Relaxed structures from a DFT study of W on Mo's site beside a vacancy of S in free-standing monolayer 2H-MoS2

They can include metastable forms and reference structures, such as a clean host or a free molecule. Learned potentials proposed many of the starting structures, and made any amorphous part.

A slab (Mo35S71W, charge +2, net moment 2 μB), relaxed in r2SCAN+rVV10:
107
Lattice="19.0338 0 0 -9.5169 16.4837 0 0 0 19" pbc="T T F"
S -0.001 1.84 7.925
S 3.177 1.862 7.922
S 15.857 1.862 7.918
S -1.608 4.564 7.928
S 1.608 4.562 7.93
S 7.95 15.548 7.897
S -7.949 15.55 7.899
S 6.344 1.841 7.969
S 9.517 1.84 7.979
S 12.689 1.842 7.968
S 4.764 4.586 7.978
S 7.932 4.584 7.988
S 11.1 4.584 7.987
S 14.269 4.588 7.976
S -3.18 7.319 7.976
S 0 7.316 7.965
S 3.18 7.319 7.976
S 6.348 7.325 7.99
S 9.516 7.327 7.994
S 12.686 7.325 7.99
S -4.764 10.069 7.985
S -1.589 10.065 7.978
S 1.588 10.065 7.977
S 4.763 10.069 7.984
S 7.932 10.068 7.987
S 11.101 10.067 7.987
S -6.351 12.815 7.97
S -3.179 12.817 7.974
S -0.001 12.819 7.976
S 3.178 12.817 7.973
S 6.351 12.814 7.969
S 9.518 12.808 7.968
S -4.763 15.572 7.954
S -1.587 15.571 7.972
S 1.586 15.571 7.971
S 4.763 15.572 7.953
W -0.001 0.008 9.409
Mo 3.137 0.026 9.474
Mo 6.336 0.006 9.517
Mo 9.517 0.007 9.528
Mo 12.698 0.006 9.516
Mo 15.897 0.026 9.471
Mo -1.581 2.735 9.458
Mo 1.58 2.734 9.461
Mo 4.752 2.749 9.524
Mo 7.925 2.748 9.535
Mo 11.109 2.749 9.535
Mo 14.283 2.75 9.522
Mo -3.167 5.484 9.527
Mo 0 5.452 9.487
Mo 3.166 5.484 9.527
Mo 6.346 5.493 9.543
Mo 9.517 5.497 9.547
Mo 12.687 5.493 9.543
Mo -4.758 8.239 9.54
Mo -1.589 8.225 9.527
Mo 1.588 8.225 9.527
Mo 4.757 8.239 9.54
Mo 7.928 8.241 9.547
Mo 11.105 8.241 9.547
Mo -3.173 10.985 9.533
Mo -0.001 10.986 9.529
Mo 3.172 10.985 9.532
Mo 6.35 10.991 9.537
Mo 9.517 10.992 9.537
Mo 12.683 10.991 9.538
Mo -4.772 13.746 9.52
Mo -1.595 13.736 9.526
Mo 1.594 13.737 9.525
Mo 4.771 13.746 9.518
Mo 7.939 13.744 9.512
Mo 11.095 13.745 9.513
S 3.113 1.833 11.04
S 15.919 1.833 11.037
S -1.554 4.509 11.044
S 1.555 4.51 11.045
S -7.982 15.643 11.022
S 7.982 15.641 11.021
S 6.331 1.828 11.082
S 9.517 1.831 11.087
S 12.704 1.828 11.079
S 4.749 4.573 11.086
S 7.929 4.574 11.098
S 11.105 4.574 11.098
S 14.284 4.573 11.085
S -3.164 7.311 11.087
S 0 7.282 11.065
S 3.164 7.312 11.088
S 6.34 7.324 11.1
S 9.516 7.327 11.103
S 12.693 7.324 11.1
S -4.759 10.075 11.091
S -1.584 10.062 11.082
S 1.584 10.062 11.082
S 4.758 10.076 11.09
S 7.931 10.08 11.097
S 11.102 10.079 11.097
S -6.357 12.841 11.078
S -3.184 12.828 11.078
S 0 12.823 11.078
S 3.184 12.829 11.077
S 6.356 12.84 11.076
S 9.516 12.836 11.076
S -4.799 15.592 11.054
S -1.596 15.573 11.076
S 1.597 15.572 11.075
S 4.8 15.593 11.05

A slab (Mo35S71W, charge +1, net moment 1 μB), relaxed in r2SCAN+rVV10:
107
Lattice="19.0338 0 0 -9.5169 16.4837 0 0 0 19" pbc="T T F"
S 0 1.832 7.87
S 3.167 1.857 7.94
S 15.867 1.857 7.94
S -1.6 4.555 7.945
S 1.599 4.555 7.945
S -7.954 15.564 7.93
S 7.953 15.564 7.93
S 6.343 1.84 7.999
S 9.517 1.837 8.009
S 12.69 1.84 7.999
S 4.763 4.583 8
S 7.932 4.583 8.016
S 11.101 4.583 8.016
S 14.27 4.583 8
S -3.177 7.318 8.002
S 0 7.32 7.984
S 3.177 7.318 8.002
S 6.348 7.326 8.017
S 9.517 7.326 8.024
S 12.686 7.326 8.017
S -4.764 10.07 8.01
S -1.589 10.07 7.999
S 1.589 10.07 7.999
S 4.763 10.07 8.01
S 7.932 10.07 8.016
S 11.101 10.07 8.016
S -6.354 12.818 7.997
S -3.176 12.819 7.998
S 0 12.82 7.997
S 3.176 12.819 7.998
S 6.353 12.818 7.997
S 9.517 12.811 7.995
S -4.761 15.57 7.978
S -1.587 15.571 7.997
S 1.586 15.571 7.997
S 4.76 15.57 7.978
W 0 0.058 9.439
Mo 3.142 0.025 9.496
Mo 6.333 0.004 9.543
Mo 12.7 0.004 9.543
Mo 15.891 0.025 9.496
Mo -1.536 2.71 9.461
Mo 1.535 2.71 9.462
Mo 4.739 2.747 9.542
Mo 14.294 2.747 9.542
Mo -3.161 5.475 9.544
Mo 0 5.453 9.504
Mo 3.16 5.475 9.544
Mo -1.584 8.229 9.547
Mo 1.583 8.229 9.547
Mo -4.769 13.744 9.543
Mo -1.589 13.738 9.55
Mo 1.588 13.738 9.55
Mo 4.769 13.744 9.543
Mo 7.942 13.754 9.537
Mo 11.091 13.754 9.538
Mo 9.517 0 9.555
Mo 7.926 2.747 9.564
Mo 11.108 2.747 9.564
Mo 6.339 5.492 9.568
Mo 9.517 5.493 9.576
Mo 12.695 5.492 9.568
Mo -4.755 8.236 9.565
Mo 4.755 8.236 9.565
Mo 7.929 8.243 9.576
Mo 11.104 8.243 9.576
Mo -6.348 10.995 9.564
Mo -3.174 10.989 9.556
Mo 0 10.985 9.551
Mo 3.173 10.989 9.556
Mo 6.347 10.995 9.564
Mo 9.517 10.995 9.566
S -7.985 15.662 11.044
S 7.985 15.662 11.044
S 3.083 1.827 11.053
S 6.32 1.827 11.103
S 9.517 1.827 11.115
S 12.713 1.827 11.102
S 15.95 1.827 11.053
S -1.536 4.492 11.053
S 1.536 4.492 11.054
S 4.738 4.567 11.106
S 7.924 4.573 11.124
S 11.109 4.573 11.124
S 14.295 4.567 11.106
S -3.156 7.305 11.105
S 0 7.284 11.084
S 3.156 7.305 11.105
S 6.336 7.324 11.125
S 9.517 7.326 11.13
S 12.697 7.324 11.125
S -4.756 10.076 11.116
S -1.583 10.064 11.105
S 1.583 10.064 11.105
S 4.755 10.076 11.116
S 7.929 10.083 11.124
S 11.104 10.083 11.124
S -6.357 12.848 11.101
S -3.18 12.829 11.103
S 0 12.821 11.103
S 3.18 12.829 11.102
S 6.357 12.848 11.101
S 9.517 12.845 11.103
S -4.796 15.589 11.079
S -1.596 15.57 11.103
S 1.596 15.57 11.103
S 4.796 15.589 11.079

A slab (Mo35S71W), relaxed in r2SCAN+rVV10:
107
Lattice="19.0338 0 0 -9.5169 16.4837 0 0 0 19" pbc="T T F"
S -0.001 1.832 7.864
S 3.167 1.856 7.941
S 15.865 1.857 7.944
S -1.6 4.556 7.947
S 1.598 4.556 7.945
S -7.955 15.565 7.935
S 7.954 15.566 7.937
S 6.344 1.84 7.999
S 9.517 1.837 8.014
S 12.69 1.84 8.003
S 4.763 4.584 7.999
S 7.932 4.582 8.019
S 11.102 4.582 8.021
S 14.27 4.583 8.002
S -3.177 7.319 8.003
S -0.001 7.323 7.985
S 3.176 7.319 8.002
S 6.347 7.327 8.019
S 9.517 7.327 8.026
S 12.687 7.326 8.021
S -4.763 10.07 8.014
S -1.589 10.071 8.004
S 1.589 10.071 8.004
S 4.763 10.071 8.015
S 7.931 10.071 8.019
S 11.102 10.07 8.019
S -6.354 12.819 7.999
S -3.175 12.818 8.003
S 0 12.82 8.005
S 3.176 12.819 8.005
S 6.353 12.82 8.001
S 9.516 12.812 7.999
S -4.758 15.569 7.98
S -1.585 15.571 8.002
S 1.586 15.571 8.004
S 4.758 15.569 7.983
W 0 0.068 9.442
Mo 3.143 0.024 9.498
Mo 6.333 0.005 9.548
Mo 15.89 0.025 9.5
Mo -1.532 2.707 9.459
Mo 1.531 2.707 9.457
Mo 4.738 2.749 9.542
Mo 14.296 2.75 9.545
Mo -3.161 5.473 9.546
Mo 0 5.454 9.505
Mo 3.16 5.473 9.543
Mo -4.77 13.745 9.548
Mo 7.945 13.755 9.542
Mo 11.089 13.754 9.54
Mo 9.517 0.002 9.562
Mo 12.7 0.005 9.551
Mo 7.924 2.747 9.568
Mo 11.109 2.747 9.57
Mo 6.339 5.492 9.57
Mo 9.517 5.494 9.58
Mo 12.694 5.492 9.573
Mo -4.754 8.236 9.57
Mo -1.585 8.229 9.552
Mo 1.584 8.229 9.551
Mo 4.754 8.236 9.569
Mo 7.929 8.243 9.579
Mo 11.104 8.243 9.58
Mo -6.348 10.997 9.569
Mo -3.174 10.988 9.562
Mo 0 10.985 9.559
Mo 3.174 10.988 9.563
Mo 6.347 10.997 9.569
Mo 9.517 10.995 9.571
Mo -1.59 13.738 9.557
Mo 1.589 13.738 9.559
Mo 4.77 13.745 9.551
S -7.985 15.664 11.049
S 3.08 1.828 11.056
S 6.316 1.829 11.109
S 9.516 1.829 11.122
S 12.716 1.83 11.112
S 15.954 1.829 11.06
S -1.535 4.489 11.059
S 1.535 4.489 11.057
S 4.737 4.566 11.111
S 7.923 4.574 11.129
S 11.109 4.574 11.131
S 14.296 4.567 11.114
S -3.156 7.301 11.112
S 0 7.281 11.087
S 3.156 7.3 11.111
S 6.336 7.323 11.129
S 9.516 7.327 11.136
S 12.697 7.323 11.131
S -4.757 10.076 11.122
S -1.584 10.062 11.112
S 1.584 10.062 11.112
S 4.756 10.075 11.122
S 7.93 10.083 11.13
S 11.104 10.083 11.13
S -6.36 12.849 11.109
S -3.183 12.829 11.109
S -0.001 12.821 11.112
S 3.182 12.829 11.111
S 6.36 12.849 11.11
S 9.517 12.845 11.11
S -4.798 15.591 11.082
S -1.598 15.572 11.11
S 1.597 15.572 11.112
S 4.798 15.591 11.086
S 7.987 15.665 11.05

A slab (Mo35S71W), relaxed in HSE06:
107
Lattice="18.902 0 0 -9.451 16.3696 0 0 0 19" pbc="T T F"
S 0 1.824 7.87
S 15.757 1.847 7.948
S -7.897 15.457 7.943
S 7.898 15.455 7.941
S 3.146 1.846 7.952
S 6.3 1.829 8.01
S 9.451 1.826 8.022
S 12.601 1.828 8.008
S -1.59 4.525 7.953
S 1.59 4.524 7.955
S 4.732 4.553 8.011
S 7.877 4.551 8.029
S 11.024 4.552 8.029
S 14.171 4.553 8.009
S -3.156 7.269 8.011
S 0 7.274 7.992
S 3.155 7.269 8.011
S 6.303 7.276 8.029
S 9.451 7.276 8.036
S 12.598 7.276 8.029
S -4.73 10.001 8.024
S -1.578 10.002 8.013
S 1.578 10.002 8.012
S 4.73 10 8.023
S 7.877 10.001 8.029
S 11.025 10.001 8.029
S -6.308 12.729 8.009
S -3.153 12.73 8.012
S 0 12.732 8.013
S 3.152 12.73 8.011
S 6.308 12.729 8.007
S 9.451 12.723 8.007
S -4.724 15.462 7.989
S -1.575 15.464 8.011
S 1.574 15.464 8.01
S 4.723 15.461 7.987
W -0.001 0.069 9.443
Mo 3.123 0.026 9.5
Mo 12.612 0.006 9.548
Mo 15.779 0.025 9.496
Mo -1.521 2.691 9.456
Mo 1.522 2.69 9.457
Mo 4.705 2.732 9.545
Mo 14.197 2.732 9.542
Mo -3.14 5.436 9.544
Mo 0 5.417 9.504
Mo 3.14 5.436 9.546
Mo 4.736 13.65 9.548
Mo -4.737 13.65 9.55
Mo 7.888 13.658 9.54
Mo 11.013 13.658 9.541
Mo 6.29 0.006 9.55
Mo 9.451 0.003 9.562
Mo 7.869 2.729 9.57
Mo 11.033 2.729 9.569
Mo 6.296 5.455 9.573
Mo 9.451 5.456 9.581
Mo 12.606 5.455 9.572
Mo -4.721 8.179 9.571
Mo -1.574 8.172 9.551
Mo 1.574 8.172 9.551
Mo 4.721 8.179 9.571
Mo 7.874 8.186 9.581
Mo 11.028 8.186 9.581
Mo -6.304 10.92 9.57
Mo -3.152 10.913 9.563
Mo 0 10.91 9.559
Mo 3.152 10.912 9.563
Mo 6.303 10.921 9.569
Mo 9.451 10.919 9.571
Mo -1.579 13.644 9.558
Mo 1.578 13.644 9.557
S 15.844 1.816 11.049
S 1.524 4.46 11.05
S -7.927 15.553 11.046
S 7.925 15.552 11.044
S 3.058 1.817 11.052
S 6.273 1.818 11.104
S 9.451 1.817 11.114
S 12.629 1.818 11.101
S -1.524 4.46 11.05
S 4.704 4.536 11.106
S 7.869 4.543 11.124
S 11.034 4.542 11.123
S 14.198 4.535 11.105
S 0 7.23 11.078
S -3.134 7.25 11.104
S 3.134 7.251 11.104
S 6.292 7.273 11.124
S 9.451 7.276 11.13
S 12.61 7.272 11.124
S -4.723 10.006 11.115
S -1.573 9.992 11.104
S 1.573 9.993 11.104
S 4.723 10.006 11.115
S 7.874 10.014 11.123
S 11.027 10.013 11.123
S -3.16 12.741 11.103
S 0 12.733 11.104
S 3.16 12.741 11.101
S -6.315 12.76 11.102
S 6.315 12.76 11.101
S 9.45 12.757 11.102
S -4.764 15.484 11.077
S -1.586 15.465 11.103
S 1.587 15.465 11.102
S 4.765 15.485 11.074

A slab (Mo35S71W, charge -1, net moment 1 μB), relaxed in r2SCAN+rVV10:
107
Lattice="19.0338 0 0 -9.5169 16.4837 0 0 0 19" pbc="T T F"
S -0.001 1.847 7.858
S 3.205 1.838 7.919
S 15.827 1.837 7.918
S -1.593 4.581 7.939
S 1.592 4.579 7.941
S 6.356 1.833 7.998
S 9.516 1.833 8.014
S 12.677 1.833 7.998
S 4.767 4.585 7.998
S 7.934 4.583 8.022
S 11.099 4.583 8.021
S 14.266 4.585 7.997
S -3.177 7.327 8.006
S 0 7.326 7.994
S 3.176 7.327 8.007
S 6.347 7.332 8.027
S 9.516 7.333 8.034
S 12.685 7.332 8.027
S -4.764 10.075 8.026
S -1.588 10.072 8.016
S 1.588 10.072 8.016
S 4.763 10.075 8.026
S 7.932 10.079 8.033
S 11.101 10.079 8.032
S -6.355 12.825 8.012
S -3.173 12.815 8.012
S 0 12.816 8.014
S 3.172 12.815 8.013
S 6.354 12.825 8.012
S 9.516 12.823 8.014
S -7.957 15.576 7.951
S -4.748 15.559 7.981
S -1.582 15.564 8.006
S 1.582 15.564 8.006
S 4.748 15.56 7.982
S 7.957 15.576 7.952
Mo 1.589 2.682 9.423
Mo 17.443 2.686 9.421
Mo 3.162 0.021 9.5
Mo 15.872 0.021 9.5
W 0.001 0.103 9.461
Mo 4.749 2.742 9.535
Mo 14.283 2.742 9.534
Mo -0.001 5.461 9.513
Mo 3.163 5.475 9.537
Mo 15.87 5.476 9.537
Mo 6.341 0 9.55
Mo 12.692 0.001 9.551
Mo 7.928 2.745 9.569
Mo 11.105 2.745 9.569
Mo 6.341 5.492 9.572
Mo 9.516 5.495 9.583
Mo 12.692 5.492 9.571
Mo -4.754 8.239 9.577
Mo -1.584 8.231 9.561
Mo 1.583 8.231 9.561
Mo 4.753 8.238 9.577
Mo 7.929 8.247 9.588
Mo 11.104 8.247 9.588
Mo -6.348 11.002 9.581
Mo -3.172 10.989 9.574
Mo 0 10.985 9.571
Mo 3.172 10.989 9.574
Mo 6.347 11.002 9.581
Mo 9.517 11.003 9.584
Mo -4.764 13.744 9.557
Mo -1.587 13.736 9.566
Mo 1.587 13.736 9.566
Mo 4.764 13.744 9.557
Mo -7.944 13.764 9.553
Mo 7.943 13.764 9.553
Mo 0 16.482 9.565
S -1.548 4.468 11.04
S 1.547 4.466 11.04
S 3.098 1.82 11.063
S 6.321 1.828 11.109
S 9.516 1.827 11.123
S 12.712 1.828 11.109
S 15.935 1.821 11.062
S 4.735 4.561 11.104
S 7.923 4.572 11.13
S 11.11 4.572 11.13
S 14.298 4.562 11.103
S -3.156 7.295 11.115
S 0 7.279 11.096
S 3.155 7.295 11.115
S 6.335 7.32 11.135
S 9.516 7.327 11.142
S 12.698 7.321 11.134
S -4.757 10.076 11.132
S -1.584 10.061 11.123
S 1.583 10.061 11.123
S 4.756 10.076 11.132
S 7.929 10.087 11.14
S 11.104 10.087 11.14
S -3.179 12.829 11.12
S 0 12.82 11.122
S 3.179 12.829 11.12
S -6.358 12.857 11.12
S 6.358 12.857 11.12
S 9.517 12.858 11.123
S -4.789 15.589 11.088
S -1.595 15.571 11.115
S 1.595 15.571 11.116
S 4.788 15.59 11.088
S -7.98 15.685 11.059
S 7.981 15.685 11.059

A slab (Mo35S71W, charge -1, net moment 1 μB), relaxed in HSE06:
107
Lattice="18.902 0 0 -9.451 16.3696 0 0 0 19" pbc="T T F"
S 0 1.838 7.865
S 3.186 1.824 7.927
S 15.715 1.823 7.925
S -1.581 4.556 7.946
S 1.582 4.554 7.948
S 6.313 1.82 8.008
S 9.451 1.82 8.024
S 12.588 1.82 8.007
S 4.735 4.553 8.008
S 7.879 4.551 8.031
S 11.022 4.551 8.03
S 14.167 4.553 8.006
S -3.155 7.279 8.014
S 0 7.279 8.003
S 3.155 7.278 8.016
S 6.304 7.28 8.036
S 9.451 7.281 8.043
S 12.598 7.281 8.035
S -4.731 10.005 8.035
S -1.577 10.003 8.025
S 1.577 10.003 8.025
S 4.731 10.005 8.035
S 7.878 10.007 8.041
S 11.024 10.007 8.041
S -6.31 12.734 8.021
S -3.15 12.726 8.022
S 0 12.727 8.024
S 3.15 12.726 8.022
S 6.31 12.733 8.021
S 9.451 12.731 8.023
S -7.899 15.463 7.958
S -4.714 15.451 7.991
S -1.57 15.456 8.016
S 1.57 15.456 8.016
S 4.714 15.451 7.991
S 7.899 15.463 7.958
Mo 1.582 2.67 9.422
Mo 17.319 2.673 9.419
Mo 3.141 0.018 9.501
Mo 15.762 0.018 9.501
W 0.001 0.097 9.46
Mo 4.717 2.722 9.537
Mo 14.184 2.723 9.534
Mo -3.143 5.44 9.536
Mo 0 5.427 9.513
Mo 3.143 5.44 9.538
Mo 6.298 0 9.552
Mo 12.604 0 9.552
Mo 7.874 2.726 9.571
Mo 11.028 2.726 9.57
Mo 6.298 5.454 9.573
Mo 9.451 5.456 9.584
Mo 12.604 5.454 9.571
Mo -4.722 8.182 9.577
Mo -1.573 8.175 9.561
Mo 1.573 8.175 9.562
Mo 4.722 8.182 9.578
Mo 7.875 8.189 9.589
Mo 11.027 8.189 9.589
Mo -6.304 10.924 9.581
Mo -3.15 10.913 9.575
Mo 0 10.909 9.572
Mo 3.15 10.912 9.575
Mo 6.303 10.924 9.582
Mo 9.451 10.924 9.585
Mo -4.731 13.647 9.558
Mo -1.576 13.64 9.568
Mo 1.576 13.64 9.568
Mo 4.731 13.647 9.558
Mo -7.888 13.665 9.554
Mo 7.888 13.665 9.554
Mo 0 16.368 9.567
S -1.54 4.441 11.032
S 1.539 4.441 11.033
S 3.077 1.807 11.056
S 6.278 1.815 11.102
S 9.451 1.814 11.117
S 12.625 1.816 11.101
S 15.824 1.809 11.054
S 4.702 4.53 11.097
S 7.869 4.541 11.124
S 11.034 4.54 11.123
S 14.199 4.53 11.095
S -3.135 7.245 11.106
S 0 7.231 11.089
S 3.135 7.245 11.108
S 6.292 7.269 11.128
S 9.451 7.275 11.135
S 12.61 7.269 11.127
S -4.724 10.005 11.124
S -1.573 9.991 11.116
S 1.573 9.991 11.117
S 4.724 10.005 11.125
S 7.875 10.016 11.133
S 11.028 10.015 11.133
S -3.157 12.74 11.113
S 0 12.732 11.116
S 3.157 12.74 11.114
S -6.313 12.765 11.113
S 6.313 12.766 11.113
S 9.451 12.766 11.115
S -4.755 15.481 11.081
S -1.584 15.463 11.109
S 1.584 15.463 11.109
S 4.756 15.482 11.08
S -7.92 15.57 11.054
S 7.921 15.569 11.053

A slab (Mo35S71W, charge -2, net moment 2 μB), relaxed in r2SCAN+rVV10:
107
Lattice="19.0338 0 0 -9.5169 16.4837 0 0 0 19" pbc="T T F"
S -0.001 1.84 7.861
S 3.196 1.828 7.928
S 15.837 1.828 7.926
S -1.591 4.602 7.931
S 1.591 4.601 7.932
S -7.927 15.555 7.932
S 7.928 15.555 7.932
S 6.349 1.831 8.004
S 9.516 1.831 8.021
S 12.683 1.831 8.003
S 4.759 4.581 8.002
S 7.931 4.578 8.026
S 11.102 4.578 8.025
S 14.274 4.581 8.001
S -3.174 7.333 8.005
S 0 7.345 7.988
S 3.174 7.332 8.005
S 6.343 7.327 8.026
S 9.516 7.326 8.033
S 12.689 7.327 8.026
S -4.76 10.075 8.023
S -1.587 10.081 8.013
S 1.587 10.081 8.013
S 4.759 10.074 8.023
S 7.929 10.071 8.027
S 11.104 10.071 8.026
S -6.346 12.817 8.005
S -3.168 12.817 8.012
S 0 12.821 8.015
S 3.168 12.817 8.012
S 6.345 12.817 8.004
S 9.516 12.813 8.002
S -4.745 15.558 7.983
S -1.581 15.565 8.012
S 1.581 15.565 8.012
S 4.746 15.559 7.983
W 0.002 0.042 9.416
Mo -1.571 2.733 9.421
Mo 1.569 2.732 9.422
Mo 3.16 0.004 9.502
Mo 15.875 0.006 9.501
Mo 4.74 2.74 9.538
Mo 14.293 2.739 9.536
Mo -3.157 5.484 9.536
Mo -0.001 5.484 9.507
Mo 3.156 5.484 9.538
Mo -7.938 13.754 9.538
Mo 7.936 13.754 9.538
Mo 7.925 2.742 9.574
Mo 11.108 2.742 9.573
Mo 6.335 5.489 9.572
Mo 9.517 5.491 9.584
Mo 12.698 5.49 9.571
Mo -4.752 8.24 9.575
Mo -1.582 8.243 9.557
Mo 1.582 8.243 9.558
Mo 4.752 8.24 9.575
Mo 7.927 8.242 9.585
Mo 11.106 8.242 9.584
Mo -6.345 10.997 9.575
Mo -3.171 10.992 9.573
Mo 0 10.991 9.57
Mo 3.17 10.992 9.573
Mo 6.344 10.997 9.575
Mo 9.517 10.996 9.573
Mo -4.758 13.741 9.556
Mo -1.586 13.737 9.569
Mo 1.586 13.737 9.569
Mo 4.759 13.741 9.555
Mo -3.177 16.479 9.555
Mo 0 16.481 9.572
Mo 3.177 16.48 9.555
S -7.99 15.666 11.048
S 7.992 15.667 11.047
S 3.075 1.825 11.053
S 6.314 1.825 11.112
S 9.517 1.827 11.128
S 12.72 1.825 11.111
S 15.958 1.827 11.052
S -1.536 4.492 11.051
S 1.534 4.492 11.051
S 4.725 4.56 11.103
S 7.92 4.571 11.131
S 11.114 4.571 11.131
S 14.308 4.56 11.101
S -3.153 7.303 11.113
S 0 7.295 11.093
S 3.152 7.303 11.114
S 6.333 7.319 11.132
S 9.517 7.325 11.139
S 12.7 7.319 11.132
S -4.756 10.077 11.129
S -1.584 10.067 11.123
S 1.583 10.067 11.123
S 4.755 10.077 11.129
S 7.93 10.084 11.133
S 11.103 10.084 11.133
S -3.179 12.828 11.122
S 0 12.823 11.125
S 3.179 12.829 11.121
S -6.357 12.852 11.114
S 6.357 12.852 11.114
S 9.516 12.853 11.104
S -4.791 15.585 11.09
S -1.595 15.57 11.121
S 1.595 15.57 11.121
S 4.791 15.586 11.089

A slab (Mo35S71W, charge -2), relaxed in r2SCAN+rVV10:
107
Lattice="19.0338 0 0 -9.5169 16.4837 0 0 0 19" pbc="T T F"
S -0.002 1.863 7.849
S 3.238 1.831 7.904
S 15.793 1.832 7.907
S -1.597 4.573 7.948
S 1.592 4.569 7.949
S 6.368 1.831 7.999
S 9.517 1.832 8.019
S 12.665 1.832 8
S 4.772 4.586 7.999
S 7.936 4.586 8.028
S 11.096 4.586 8.029
S 14.259 4.587 8.001
S -3.179 7.326 8.012
S -0.001 7.315 8
S 3.176 7.325 8.012
S 6.349 7.338 8.036
S 9.516 7.341 8.045
S 12.683 7.338 8.037
S -4.766 10.079 8.036
S -1.588 10.066 8.023
S 1.587 10.066 8.023
S 4.764 10.079 8.036
S 7.934 10.092 8.046
S 11.098 10.092 8.046
S -6.359 12.837 8.022
S -3.169 12.81 8.018
S 0 12.808 8.018
S 3.169 12.81 8.018
S 6.357 12.837 8.023
S 9.516 12.844 8.031
S -7.962 15.596 7.972
S -4.734 15.552 7.975
S -1.577 15.557 8.008
S 1.577 15.558 8.009
S 4.734 15.554 7.977
S 7.961 15.597 7.973
Mo 1.629 2.638 9.402
Mo 17.402 2.646 9.402
Mo 3.194 0.028 9.496
Mo 15.841 0.029 9.499
W 0.001 0.166 9.496
Mo 4.762 2.737 9.533
Mo 14.269 2.738 9.535
Mo -0.003 5.452 9.518
Mo 3.165 5.471 9.537
Mo 15.865 5.472 9.538
Mo 7.932 2.744 9.574
Mo 11.1 2.744 9.575
Mo 6.343 5.494 9.576
Mo 9.516 5.499 9.591
Mo 12.688 5.494 9.578
Mo -4.754 8.241 9.585
Mo -1.582 8.225 9.567
Mo 1.58 8.225 9.567
Mo 4.751 8.24 9.585
Mo 7.929 8.256 9.599
Mo 11.103 8.256 9.599
Mo -6.347 11.012 9.592
Mo -3.17 10.987 9.581
Mo -0.001 10.98 9.577
Mo 3.169 10.987 9.582
Mo 6.345 11.011 9.592
Mo 9.516 11.02 9.599
Mo -4.756 13.745 9.562
Mo -1.584 13.731 9.57
Mo 1.584 13.731 9.571
Mo 4.755 13.746 9.563
Mo -7.943 13.782 9.565
Mo 7.941 13.782 9.566
Mo -3.168 16.479 9.551
Mo 0 16.478 9.569
Mo 3.167 16.48 9.553
S -1.557 4.436 11.026
S 1.554 4.433 11.024
S 3.113 1.81 11.076
S 6.327 1.823 11.112
S 9.516 1.824 11.129
S 12.705 1.823 11.114
S 15.922 1.813 11.076
S 4.736 4.558 11.103
S 7.923 4.573 11.136
S 11.108 4.573 11.137
S 14.295 4.559 11.105
S -3.154 7.291 11.121
S -0.001 7.266 11.101
S 3.152 7.289 11.121
S 6.334 7.323 11.141
S 12.697 7.324 11.142
S -4.756 10.078 11.14
S -1.583 10.054 11.13
S 1.582 10.054 11.13
S 4.754 10.077 11.14
S -3.175 12.827 11.127
S -0.001 12.815 11.128
S 3.174 12.826 11.127
S -6.354 12.869 11.129
S 6.353 12.869 11.129
S 9.516 12.881 11.137
S -4.777 15.589 11.091
S -1.592 15.567 11.119
S 1.591 15.567 11.12
S 4.777 15.59 11.093
S -7.968 15.717 11.07
S 7.969 15.716 11.071
S 9.516 7.333 11.151
S 7.927 10.098 11.151
S 11.105 10.098 11.151

A slab (Mo35S71W, charge +1, net moment 1 μB), relaxed in HSE06:
107
Lattice="18.902 0 0 -9.451 16.3696 0 0 0 19" pbc="T T F"
S 0 1.828 7.929
S 3.154 1.851 7.931
S 15.748 1.851 7.929
S -1.598 4.529 7.937
S 1.598 4.529 7.937
S -7.892 15.442 7.909
S 7.893 15.441 7.908
S 6.302 1.829 7.975
S 9.451 1.826 7.983
S 12.599 1.829 7.975
S 4.732 4.554 7.982
S 7.878 4.553 7.991
S 11.024 4.553 7.991
S 14.17 4.554 7.982
S -3.157 7.27 7.98
S 0 7.263 7.97
S 3.156 7.27 7.98
S 6.304 7.275 7.991
S 9.451 7.276 7.996
S 12.598 7.275 7.991
S -4.73 9.999 7.984
S -1.578 9.998 7.976
S 1.577 9.998 7.976
S 4.73 9.999 7.984
S 7.877 9.998 7.988
S 11.025 9.998 7.988
S -6.307 12.726 7.972
S -3.154 12.73 7.973
S 0 12.73 7.973
S 3.154 12.73 7.973
S 6.306 12.725 7.972
S 9.451 12.719 7.972
S -4.731 15.465 7.961
S -1.576 15.464 7.972
S 1.576 15.464 7.972
S 4.731 15.465 7.961
W 0 0.005 9.422
Mo 3.12 0.027 9.478
Mo 6.292 0.005 9.515
Mo 9.451 0.002 9.523
Mo 12.61 0.006 9.515
Mo 15.782 0.027 9.477
Mo -1.569 2.719 9.463
Mo 1.569 2.718 9.463
Mo 4.719 2.729 9.522
Mo 7.874 2.73 9.532
Mo 11.029 2.731 9.532
Mo 14.183 2.729 9.521
Mo -3.145 5.448 9.525
Mo 0 5.413 9.49
Mo 3.145 5.448 9.525
Mo 6.3 5.457 9.539
Mo 9.451 5.457 9.543
Mo 12.602 5.457 9.539
Mo -4.725 8.181 9.535
Mo -1.575 8.173 9.521
Mo 1.575 8.173 9.521
Mo 4.725 8.181 9.535
Mo 7.875 8.186 9.542
Mo 11.027 8.186 9.542
Mo -6.303 10.916 9.531
Mo -3.152 10.912 9.525
Mo 0 10.909 9.521
Mo 3.152 10.912 9.525
Mo 6.303 10.916 9.531
Mo 9.451 10.913 9.533
Mo -4.736 13.647 9.514
Mo -1.578 13.643 9.519
Mo 1.578 13.643 9.519
Mo 4.736 13.647 9.514
Mo 7.882 13.648 9.511
Mo 11.02 13.648 9.512
S 3.096 1.819 11.033
S 15.806 1.819 11.032
S -1.547 4.487 11.038
S 1.547 4.487 11.038
S -7.917 15.524 11.022
S -4.759 15.48 11.045
S 4.759 15.48 11.045
S 7.917 15.523 11.021
S 6.291 1.814 11.071
S 9.451 1.815 11.078
S 12.612 1.814 11.071
S 4.718 4.542 11.076
S 7.874 4.543 11.088
S 11.028 4.543 11.088
S 14.183 4.542 11.076
S 0 7.238 11.055
S -3.142 7.267 11.075
S 3.141 7.267 11.075
S 6.297 7.276 11.089
S 9.451 7.277 11.092
S 12.605 7.276 11.089
S -4.724 10.007 11.079
S -1.573 9.997 11.07
S 1.573 9.997 11.07
S 4.724 10.007 11.079
S 7.874 10.01 11.085
S 11.027 10.01 11.085
S -6.308 12.748 11.067
S -3.157 12.739 11.066
S 0 12.733 11.066
S 3.157 12.74 11.066
S 6.308 12.748 11.067
S 9.45 12.743 11.066
S -1.583 15.462 11.066
S 1.583 15.462 11.066
